Relaxed structures: R-3c LaAlO3(10-14) on Pnma LaCrO3(001)

1 cell of LaAlO3(10-14) on 1 of LaCrO3(001), with [1-210] along [100]; the film is strained by +2.4% and +2.2% in the plane and −0.9% along its normal. The learned potential PET-MAD placed the film on the substrate, for up to three pairs of terminations. DFT then relaxed up to 6 Å on each side of the interface, with the rest of the substrate held and the rest of the film rigid, and the same atoms of each slab alone.

The interface (14 Al, 14 Cr, 28 La and 84 O atoms), relaxed in r2SCAN+rVV10:
140
Lattice="5.47 0 0 0 7.74 0 0 0 50.4" pbc="T T F"
O 1.794 0.043 6.656
O 1.793 3.828 6.656
O 5.209 5.806 7.251
La 2.776 1.939 7.59
La 2.721 5.809 7.58
O 5.343 1.934 7.724
Cr 0.193 3.94 7.665
Cr 0.194 7.673 7.665
O 4.014 4.019 8.835
O 4.016 7.591 8.838
O 1.202 4.15 9.264
O 1.204 7.454 9.262
O 2.621 1.935 10.004
Cr 2.744 0.012 10.392
La 0.065 1.936 10.359
Cr 2.744 3.859 10.393
La 5.336 5.805 10.38
O 2.85 5.805 10.741
O 4.228 0.302 11.646
O 4.228 3.567 11.646
O 1.499 0.288 11.912
O 1.499 3.582 11.912
O 0.043 5.805 12.775
La 2.846 1.935 13.133
Cr 0 0 13.159
Cr 0 3.87 13.159
La 2.624 5.805 13.186
O 5.427 1.935 13.543
O 3.971 4.158 14.407
O 3.971 7.452 14.407
O 1.236 4.158 14.668
O 1.236 7.452 14.668
O 2.692 1.935 15.532
Cr 2.735 0 15.916
La 0.111 1.935 15.942
Cr 2.735 3.87 15.916
La 5.359 5.805 15.889
O 2.778 5.805 16.3
O 4.234 0.288 17.163
O 4.234 3.582 17.163
O 1.499 0.288 17.425
O 1.499 3.582 17.425
O 0.043 5.805 18.288
La 2.846 1.935 18.646
Cr 0 0 18.672
Cr 0 3.87 18.672
La 2.624 5.805 18.698
O 5.427 1.935 19.056
O 3.974 7.445 19.919
O 4.007 4.165 19.953
O 1.262 4.154 20.142
O 1.229 7.471 20.183
O 2.748 1.935 21.058
Cr 2.725 3.873 21.416
La 5.384 5.801 21.417
Cr 2.737 7.737 21.421
La 0.07 1.934 21.459
O 2.734 5.805 21.795
O 4.24 0.207 22.664
O 1.413 3.556 22.826
O 4.147 3.662 22.756
O 1.503 0.302 22.919
O 0.123 5.806 23.904
Cr 0.019 0.017 24.165
La 2.801 1.949 24.187
Cr 0.031 3.854 24.163
La 2.711 5.796 24.204
O 5.367 1.936 24.474
O 3.977 7.504 25.426
O 1.466 3.962 25.505
O 4.121 4.122 25.566
O 1.31 7.653 25.655
O 2.886 1.938 26.729
La 0.049 1.927 26.891
Al 2.76 3.895 26.877
La 0.025 5.801 26.852
Al 2.769 7.722 26.874
O 2.64 5.812 27.05
O 1.334 3.696 28.122
O 4.261 7.734 28.072
O 4.079 3.885 28.247
O 1.511 0.19 28.29
O 0.187 5.813 29.441
Al 0.043 0.021 29.511
La 2.789 1.946 29.508
Al 0.051 3.861 29.51
La 2.775 5.803 29.522
O 5.354 1.943 29.59
O 1.515 3.793 30.74
O 4.039 7.616 30.727
O 1.305 0.093 30.935
O 4.243 4.018 30.919
Al 2.78 0.014 32.154
La 0.04 1.949 32.154
O 2.948 1.948 32.152
Al 2.78 3.883 32.154
La 0.049 5.819 32.153
O 2.612 5.818 32.154
O 1.305 3.774 33.372
O 4.257 7.645 33.373
O 1.521 0.129 33.582
O 4.039 3.998 33.58
Al 0.045 0.021 34.798
La 2.784 1.957 34.797
O 5.347 1.955 34.799
Al 0.045 3.891 34.798
O 0.214 5.825 34.797
La 2.775 5.827 34.798
O 1.522 3.783 36.017
O 4.04 7.651 36.017
O 1.304 0.135 36.224
O 4.256 4.007 36.226
Al 2.78 0.029 37.443
La 0.04 1.964 37.442
O 2.948 1.963 37.441
Al 2.78 3.898 37.443
La 0.049 5.834 37.442
O 2.612 5.833 37.443
O 1.244 3.797 38.594
O 1.423 0.137 38.755
O 4.164 7.657 38.758
O 4.005 4.012 38.91
La 2.821 1.943 40.045
Al 0.059 0.035 40.091
O 5.34 1.971 40.078
Al 0.041 3.901 40.09
O 0.174 5.833 40.113
La 2.821 5.872 40.104
O 1.583 3.783 41.147
O 1.488 0.161 41.25
O 4.198 7.697 41.55
O 4.286 3.978 41.672
Al 2.642 3.873 42.616
Al 2.61 0.065 42.651
O 2.727 5.848 42.683
La 0.142 1.971 42.765
O 2.973 1.956 42.769
La 0.211 5.846 42.82
O 1.159 3.872 43.693
O 1.133 0.065 43.759

The strained slab of R-3c LaAlO3(10-14) alone (14 Al, 14 La and 42 O atoms), relaxed in r2SCAN+rVV10:
70
Lattice="5.47 0 0 0 7.74 0 0 0 32" pbc="T T F"
O 1.137 3.844 7.04
O 1.153 0.039 7.106
La 0.12 1.943 8.02
O 2.984 1.949 8.022
La 0.189 5.804 7.951
Al 2.604 3.843 8.142
O 2.731 5.803 8.101
Al 2.631 0.036 8.174
O 4.284 7.662 9.122
O 4.209 3.959 9.218
O 1.497 3.741 9.545
O 1.585 0.129 9.646
Al 0.041 0.008 10.701
O 5.332 1.938 10.704
Al 0.063 3.875 10.701
O 0.184 5.816 10.67
La 2.819 5.787 10.684
La 2.814 1.961 10.754
O 4.006 7.63 11.881
O 1.419 3.763 12.039
O 4.159 3.998 12.024
O 1.248 0.117 12.194
Al 2.779 0.012 13.357
La 0.039 1.948 13.356
O 2.947 1.947 13.355
Al 2.779 3.882 13.356
La 0.048 5.818 13.355
O 2.611 5.816 13.357
O 1.304 3.772 14.575
O 4.256 7.644 14.575
O 1.52 0.128 14.784
O 4.038 3.997 14.782
Al 0.044 0.019 16.001
La 2.783 1.955 16
O 5.346 1.954 16.001
Al 0.044 3.89 16.001
O 0.212 5.824 15.999
La 2.774 5.825 16
O 1.521 3.781 17.22
O 4.038 7.65 17.219
O 1.303 0.134 17.427
O 4.255 4.005 17.428
Al 2.779 0.027 18.645
La 0.039 1.962 18.645
O 2.947 1.961 18.643
Al 2.779 3.897 18.645
La 0.048 5.833 18.644
O 2.611 5.831 18.645
O 1.243 3.795 19.797
O 1.422 0.136 19.957
O 4.163 7.655 19.961
O 4.003 4.011 20.113
La 2.82 1.941 21.248
Al 0.058 0.033 21.294
O 5.338 1.97 21.28
Al 0.04 3.9 21.292
O 0.173 5.832 21.316
La 2.82 5.871 21.306
O 1.582 3.782 22.349
O 1.487 0.159 22.452
O 4.197 7.695 22.752
O 4.285 3.977 22.874
Al 2.641 3.871 23.818
Al 2.608 0.064 23.853
O 2.726 5.847 23.885
La 0.141 1.969 23.968
O 2.972 1.954 23.971
La 0.209 5.844 24.022
O 1.158 3.87 24.896
O 1.132 0.063 24.961

The interface (14 Al, 14 Cr, 28 La and 84 O atoms), relaxed in r2SCAN+rVV10:
140
Lattice="5.47 0 0 0 7.74 0 0 0 50.4" pbc="T T F"
O 1.794 0.043 6.682
O 1.793 3.828 6.682
O 5.209 5.806 7.277
La 2.776 1.939 7.616
La 2.721 5.809 7.606
O 5.343 1.934 7.75
Cr 0.193 3.94 7.691
Cr 0.194 7.673 7.691
O 4.014 4.019 8.861
O 4.016 7.591 8.864
O 1.202 4.15 9.29
O 1.204 7.454 9.288
O 2.621 1.935 10.03
Cr 2.744 0.012 10.418
La 0.065 1.936 10.385
Cr 2.744 3.859 10.419
La 5.336 5.805 10.406
O 2.85 5.805 10.767
O 4.228 0.302 11.672
O 4.228 3.567 11.672
O 1.499 0.288 11.938
O 1.499 3.582 11.938
O 0.043 5.805 12.801
Cr 0 0 13.185
La 2.846 1.935 13.159
Cr 0 3.87 13.185
La 2.624 5.805 13.212
O 5.427 1.935 13.569
O 3.971 4.158 14.433
O 3.971 7.452 14.433
O 1.236 4.158 14.694
O 1.236 7.452 14.694
O 2.692 1.935 15.558
Cr 2.735 0 15.942
Cr 2.735 3.87 15.942
La 5.359 5.805 15.915
La 0.111 1.935 15.968
O 2.778 5.805 16.326
O 4.234 0.288 17.189
O 4.234 3.582 17.189
O 1.499 0.288 17.451
O 1.499 3.582 17.451
O 0.043 5.805 18.314
Cr 0 0 18.698
La 2.846 1.935 18.672
Cr 0 3.87 18.698
La 2.624 5.805 18.724
O 5.427 1.935 19.082
O 3.974 4.151 19.947
O 4.009 7.46 19.982
O 1.231 4.156 20.205
O 1.264 7.439 20.163
O 2.687 1.935 21.083
Cr 2.733 3.873 21.447
La 5.377 5.808 21.442
Cr 2.72 7.736 21.443
La 0.072 1.93 21.482
O 2.778 5.804 21.824
O 4.224 3.597 22.694
O 4.134 0.277 22.782
O 1.401 0.256 22.851
O 1.494 3.627 22.95
O 5.431 5.804 23.913
Cr 0.008 0.013 24.189
La 2.776 1.919 24.201
Cr 5.465 3.855 24.191
La 2.693 5.796 24.237
O 0.02 1.935 24.511
O 3.931 4 25.442
O 1.424 7.51 25.535
O 4.087 7.603 25.594
O 1.271 4.098 25.683
O 2.635 1.935 26.74
La 0.006 1.925 26.915
Al 2.72 3.89 26.9
La 5.429 5.816 26.888
Al 2.71 7.716 26.902
O 2.818 5.803 27.088
O 1.265 0.022 28.141
O 4.2 3.707 28.1
O 4.017 0.171 28.275
O 1.457 3.842 28.32
Al 5.453 0.02 29.54
La 2.71 1.929 29.53
Al 5.447 3.854 29.535
O 5.325 5.807 29.459
O 0.11 1.939 29.63
La 2.705 5.795 29.555
O 3.958 3.799 30.746
O 1.44 7.615 30.769
O 4.171 0.077 30.947
O 1.229 4.011 30.964
Al 2.708 0.008 32.181
O 2.54 1.942 32.18
La 5.448 1.944 32.181
Al 2.708 3.878 32.181
O 2.876 5.812 32.181
La 5.439 5.814 32.18
O 4.184 3.768 33.4
O 1.231 7.639 33.4
O 3.967 0.124 33.609
O 1.449 3.992 33.607
Al 5.443 0.015 34.826
O 0.141 1.95 34.826
La 2.704 1.951 34.825
Al 5.443 3.885 34.826
La 2.713 5.821 34.825
O 5.275 5.82 34.824
O 3.966 3.777 36.045
O 1.449 7.646 36.044
O 4.184 0.13 36.252
O 1.232 4.001 36.253
Al 2.708 0.023 37.47
O 2.54 1.957 37.468
La 5.448 1.958 37.47
Al 2.708 3.892 37.47
O 2.876 5.827 37.47
La 5.439 5.828 37.469
O 4.249 3.805 38.616
O 1.166 7.678 38.615
O 3.926 0.111 38.952
O 1.491 3.979 38.953
Al 5.443 0.028 40.114
O 0.079 1.967 40.133
La 2.695 1.968 40.102
Al 5.444 3.898 40.116
La 2.722 5.838 40.102
O 5.338 5.835 40.131
O 1.509 7.713 41.15
O 3.906 3.845 41.152
O 4.207 0.09 41.723
O 1.21 3.96 41.73
Al 2.49 0.028 42.66
O 2.635 1.975 42.739
Al 2.928 3.898 42.662
O 2.783 5.847 42.741
La 5.468 1.98 42.823
La 5.42 5.852 42.822
O 1.014 0.008 43.73
O 4.4 3.876 43.734

The strained slab of R-3c LaAlO3(10-14) alone (14 Al, 14 La and 42 O atoms), relaxed in r2SCAN+rVV10:
70
Lattice="5.47 0 0 0 7.74 0 0 0 32" pbc="T T F"
O 4.399 0.012 7.088
O 1.022 3.882 7.088
La 5.46 1.919 7.986
La 5.43 5.79 7.986
O 2.655 1.922 8.078
O 2.767 5.792 8.078
Al 2.49 3.867 8.157
Al 2.931 7.737 8.158
O 4.212 3.817 9.084
O 1.21 7.687 9.084
O 3.903 0.045 9.668
O 1.519 3.914 9.668
Al 5.444 0 10.703
O 0.075 1.933 10.678
La 2.699 1.927 10.716
Al 5.447 3.87 10.703
La 2.722 5.797 10.716
O 5.347 5.803 10.677
O 3.925 3.789 11.861
O 1.496 7.658 11.861
O 4.252 0.091 12.203
O 1.169 3.961 12.202
Al 2.71 0.007 13.355
O 2.542 1.941 13.354
La 5.45 1.943 13.355
Al 2.711 3.877 13.355
O 2.878 5.811 13.355
La 5.441 5.813 13.354
O 4.186 3.767 14.573
O 1.234 7.638 14.574
O 3.969 0.123 14.783
O 1.451 3.991 14.781
Al 5.446 0.014 15.999
O 0.143 1.949 16
La 2.707 1.95 15.998
Al 5.445 3.884 15.999
La 2.715 5.82 15.999
O 5.277 5.819 15.998
O 3.969 3.776 17.218
O 1.451 7.644 17.218
O 4.186 0.129 17.425
O 1.234 4 17.427
Al 2.71 0.022 18.644
O 2.542 1.956 18.642
La 5.45 1.957 18.643
Al 2.711 3.891 18.644
O 2.878 5.826 18.644
La 5.441 5.827 18.643
O 4.252 3.804 19.79
O 1.168 7.677 19.789
O 3.928 0.11 20.125
O 1.493 3.978 20.126
Al 5.445 0.027 21.288
O 0.081 1.966 21.307
La 2.697 1.967 21.276
Al 5.446 3.897 21.289
La 2.725 5.837 21.276
O 5.341 5.834 21.304
O 3.909 3.844 22.326
O 1.512 7.712 22.324
O 4.209 0.089 22.897
O 1.213 3.959 22.903
Al 2.493 0.027 23.834
Al 2.93 3.897 23.836
O 2.638 1.974 23.913
O 2.785 5.846 23.915
La 0.001 1.979 23.996
La 5.423 5.851 23.996
O 1.017 0.007 24.903
O 4.403 3.875 24.908

The interface (14 Al, 14 Cr, 28 La and 84 O atoms), relaxed in r2SCAN+rVV10:
140
Lattice="5.47 0 0 0 7.74 0 0 0 50.4" pbc="T T F"
O 1.794 0.043 6.666
O 1.793 3.828 6.666
O 5.209 5.806 7.261
La 2.776 1.939 7.6
La 2.721 5.809 7.59
O 5.343 1.934 7.733
Cr 0.193 3.94 7.675
Cr 0.194 7.673 7.675
O 4.014 4.019 8.845
O 4.016 7.591 8.847
O 1.202 4.15 9.274
O 1.204 7.454 9.272
O 2.621 1.935 10.014
Cr 2.744 0.012 10.402
La 0.065 1.936 10.369
Cr 2.744 3.859 10.403
La 5.336 5.805 10.39
O 2.85 5.805 10.75
O 4.228 0.302 11.656
O 4.228 3.567 11.656
O 1.499 0.288 11.922
O 1.499 3.582 11.922
O 0.043 5.805 12.785
La 2.846 1.935 13.143
Cr 0 0 13.169
Cr 0 3.87 13.169
La 2.624 5.805 13.196
O 5.427 1.935 13.553
O 3.971 4.158 14.417
O 3.971 7.452 14.417
O 1.236 4.158 14.678
O 1.236 7.452 14.678
O 2.692 1.935 15.542
Cr 2.735 0 15.926
Cr 2.735 3.87 15.926
La 5.359 5.805 15.899
La 0.111 1.935 15.952
O 2.778 5.805 16.31
O 4.234 0.288 17.173
O 4.234 3.582 17.173
O 1.499 0.288 17.435
O 1.499 3.582 17.435
O 0.043 5.805 18.298
Cr 0 0 18.682
La 2.846 1.935 18.656
Cr 0 3.87 18.682
La 2.624 5.805 18.708
O 5.427 1.935 19.066
O 3.977 7.445 19.932
O 4.007 4.165 19.963
O 1.262 4.154 20.152
O 1.231 7.468 20.189
O 2.747 1.934 21.065
Cr 2.725 3.872 21.427
La 5.385 5.801 21.426
Cr 2.737 7.737 21.431
La 0.069 1.933 21.469
O 2.735 5.805 21.807
O 4.232 0.214 22.682
O 1.415 3.555 22.838
O 4.148 3.653 22.764
O 1.496 0.302 22.922
O 0.114 5.804 23.905
Cr 0.019 0.014 24.174
La 2.8 1.946 24.195
Cr 0.03 3.853 24.174
La 2.71 5.796 24.216
O 5.375 1.935 24.491
O 3.984 7.499 25.444
O 1.46 3.975 25.52
O 4.116 4.12 25.573
O 1.317 7.635 25.658
O 2.876 1.936 26.73
La 0.048 1.926 26.904
Al 2.76 3.892 26.887
La 0.023 5.8 26.864
Al 2.769 7.719 26.885
O 2.651 5.809 27.07
O 4.255 0.003 28.088
O 1.339 3.691 28.138
O 1.505 0.188 28.295
O 4.085 3.869 28.253
O 0.182 5.809 29.446
Al 0.042 0.019 29.522
La 2.79 1.941 29.519
Al 0.051 3.857 29.521
La 2.775 5.799 29.536
O 5.36 1.939 29.608
O 4.043 7.612 30.741
O 1.512 3.793 30.755
O 1.31 0.086 30.941
O 4.241 4.015 30.927
Al 2.781 0.009 32.166
La 0.042 1.945 32.165
O 2.949 1.944 32.166
Al 2.781 3.88 32.166
La 0.051 5.815 32.165
O 2.613 5.814 32.164
O 1.304 3.771 33.385
O 4.257 7.64 33.384
O 1.522 0.124 33.592
O 4.04 3.995 33.593
Al 0.046 0.017 34.81
La 2.786 1.953 34.81
O 5.348 1.952 34.809
Al 0.046 3.887 34.81
O 0.214 5.821 34.81
La 2.777 5.823 34.809
O 1.522 3.777 36.028
O 4.04 7.649 36.029
O 1.305 0.133 36.238
O 4.257 4.002 36.236
Al 2.781 0.024 37.454
La 0.042 1.96 37.453
O 2.949 1.959 37.455
Al 2.781 3.895 37.455
La 0.051 5.83 37.454
O 2.613 5.829 37.453
O 1.365 0.137 38.721
O 4.198 4.009 38.72
O 1.447 3.782 38.823
O 4.117 7.651 38.82
Al 0.071 0.021 40.101
La 2.779 1.97 40.094
O 5.371 1.951 40.116
Al 0.02 3.891 40.102
O 0.194 5.819 40.118
La 2.783 5.84 40.094
O 1.55 0.106 41.198
O 4.01 3.974 41.199
O 1.32 3.794 41.668
O 4.242 7.664 41.661
Al 2.548 0.021 42.678
Al 3.015 3.892 42.679
La 0.017 1.93 42.807
O 2.885 1.932 42.761
La 0.074 5.802 42.806
O 2.679 5.806 42.76
O 1.061 0.048 43.745
O 4.496 3.917 43.749

The strained slab of R-3c LaAlO3(10-14) alone (14 Al, 14 La and 42 O atoms), relaxed in r2SCAN+rVV10:
70
Lattice="5.47 0 0 0 7.74 0 0 0 32" pbc="T T F"
O 1.07 3.861 7.058
O 4.491 7.73 7.059
La 0.025 1.971 7.986
O 2.867 1.964 8.044
La 0.066 5.841 7.987
O 2.692 5.835 8.046
Al 3.015 0.013 8.124
Al 2.545 3.883 8.124
O 1.313 0.098 9.127
O 4.247 3.966 9.127
O 1.556 3.803 9.603
O 4.004 7.675 9.604
Al 0.015 0.011 10.701
La 2.781 1.943 10.71
O 5.371 1.95 10.68
Al 0.075 3.88 10.701
O 0.189 5.82 10.678
La 2.779 5.813 10.71
O 1.448 0.118 11.975
O 4.113 3.989 11.976
O 1.366 3.758 12.082
O 4.194 7.627 12.082
Al 2.78 0.008 13.355
La 0.041 1.944 13.354
O 2.948 1.943 13.355
Al 2.779 3.878 13.355
La 0.05 5.814 13.354
O 2.611 5.813 13.353
O 1.303 3.77 14.574
O 4.255 7.639 14.573
O 1.521 0.123 14.781
O 4.039 3.994 14.783
Al 0.044 0.016 15.999
La 2.784 1.951 15.999
O 5.346 1.95 15.998
Al 0.045 3.885 15.999
O 0.213 5.82 15.999
La 2.776 5.822 15.998
O 1.52 3.776 17.218
O 4.038 7.647 17.218
O 1.304 0.131 17.427
O 4.256 4 17.425
Al 2.78 0.023 18.644
La 0.041 1.959 18.643
O 2.948 1.957 18.644
Al 2.779 3.893 18.644
La 0.05 5.829 18.643
O 2.611 5.828 18.642
O 1.364 0.135 19.911
O 4.197 4.007 19.909
O 1.446 3.781 20.012
O 4.115 7.649 20.009
Al 0.07 0.02 21.29
O 5.37 1.95 21.305
La 2.777 1.969 21.283
Al 0.019 3.889 21.291
O 0.192 5.818 21.308
La 2.781 5.839 21.283
O 1.549 0.105 22.387
O 4.008 3.972 22.388
O 1.319 3.792 22.857
O 4.241 7.663 22.85
Al 2.546 0.02 23.868
O 2.884 1.931 23.95
Al 3.013 3.891 23.868
O 2.678 5.805 23.95
La 0.016 1.928 23.996
La 0.073 5.801 23.995
O 1.06 0.047 24.934
O 4.495 3.916 24.939
